Relaxed structures: P63/mmc VP(10-10) on Fm-3m SrS(100)

2 cells of VP(10-10) on 2 of SrS(100), with [1-210] along [001]; the film is strained by −2.8% and −4.0% in the plane and +3.1% along its normal. The learned potential PET-MAD placed the film on the substrate, for up to three pairs of terminations. DFT then relaxed up to 6 Å on each side of the interface, with the rest of the substrate held and the rest of the film rigid, and the same atoms of each slab alone.

The interface (20 P, 12 S, 12 Sr and 20 V atoms), relaxed in r2SCAN+rVV10:
64
Lattice="4.2603 4.2603 0 -4.2603 4.2603 0 0 0 44.8" pbc="T T F"
S 0.004 0.003 6.904
Sr -2.126 2.133 6.95
S 0.004 4.264 6.904
Sr -2.126 6.393 6.95
S -2.127 2.134 9.907
S 2.133 2.134 9.907
Sr -4.255 4.264 9.891
Sr 0.005 4.264 9.891
S 0 0 12.914
Sr -2.13 2.13 12.914
Sr 2.13 2.13 12.914
S 0 4.26 12.914
Sr 0 0 15.926
S -2.13 2.13 15.926
S 2.13 2.13 15.926
Sr 0 4.26 15.926
S -4.256 4.259 18.921
Sr -2.12 6.383 18.899
Sr -2.125 2.129 18.976
S 0.012 4.252 18.957
S -2.099 6.367 21.802
Sr -4.249 4.258 21.898
S -2.127 2.137 22.038
Sr 0.031 4.237 21.971
P 0.895 1.364 24.724
P 2.946 3.416 24.728
V -1.236 1.287 25.747
V -3.455 3.507 25.762
V 0.887 3.422 25.853
V -1.301 5.611 25.862
P -1.294 3.436 26.641
P 0.876 5.604 26.64
P -0.212 0.264 27.548
P 1.919 2.393 27.599
V -0.224 2.394 28.521
V -2.336 4.509 28.518
V 1.917 4.536 28.522
V -0.197 6.648 28.518
P -2.34 2.392 29.492
P -0.21 4.521 29.49
P 0.856 1.326 30.357
P 2.986 3.456 30.357
V -1.275 1.326 31.325
V -3.404 3.457 31.323
V 0.855 3.457 31.325
V -1.274 5.587 31.323
P -1.275 3.457 32.292
P 0.855 5.587 32.292
P -0.208 0.261 33.138
P 1.922 2.391 33.138
V -0.198 2.379 34.101
V -2.351 4.533 34.099
V 1.932 4.51 34.101
V -0.221 6.663 34.099
P -2.338 2.391 35.006
P -0.208 4.521 35.006
P 0.857 1.325 35.994
P 2.987 3.455 35.994
V -1.331 1.383 36.782
V -3.346 3.397 36.78
V 0.799 3.513 36.782
V -1.216 5.527 36.78
P -1.272 3.457 37.928
P 0.858 5.587 37.928

The strained slab of P63/mmc VP(10-10) alone (20 P and 20 V atoms), relaxed in r2SCAN+rVV10:
40
Lattice="4.2603 4.2603 0 -4.2603 4.2603 0 0 0 26.88" pbc="T T F"
P 0.864 1.322 6.828
P 2.994 3.452 6.828
V -1.227 1.282 7.924
V 0.903 3.412 7.924
V -3.437 3.492 7.925
V -1.307 5.622 7.925
P -1.267 3.452 8.76
P 0.863 5.582 8.76
P -0.201 0.257 9.689
P 1.929 2.387 9.689
V -0.21 2.396 10.637
V -2.323 4.509 10.637
V 1.92 4.526 10.637
V -0.193 6.639 10.637
P -2.332 2.387 11.607
P -0.201 4.517 11.607
P 0.863 1.322 12.473
P 2.994 3.452 12.473
V -1.267 1.322 13.442
V -3.396 3.453 13.439
V 0.863 3.453 13.442
V -1.266 5.583 13.439
P -1.267 3.453 14.408
P 0.863 5.583 14.408
P -0.2 0.257 15.254
P 1.93 2.387 15.254
V -0.19 2.375 16.217
V -2.343 4.529 16.215
V 1.94 4.505 16.217
V -0.213 6.659 16.215
P -2.33 2.387 17.123
P -0.2 4.517 17.123
P 0.865 1.321 18.11
P 2.995 3.451 18.11
V -1.324 1.379 18.898
V -3.338 3.393 18.897
V 0.806 3.509 18.898
V -1.208 5.523 18.897
P -1.264 3.453 20.044
P 0.866 5.583 20.044
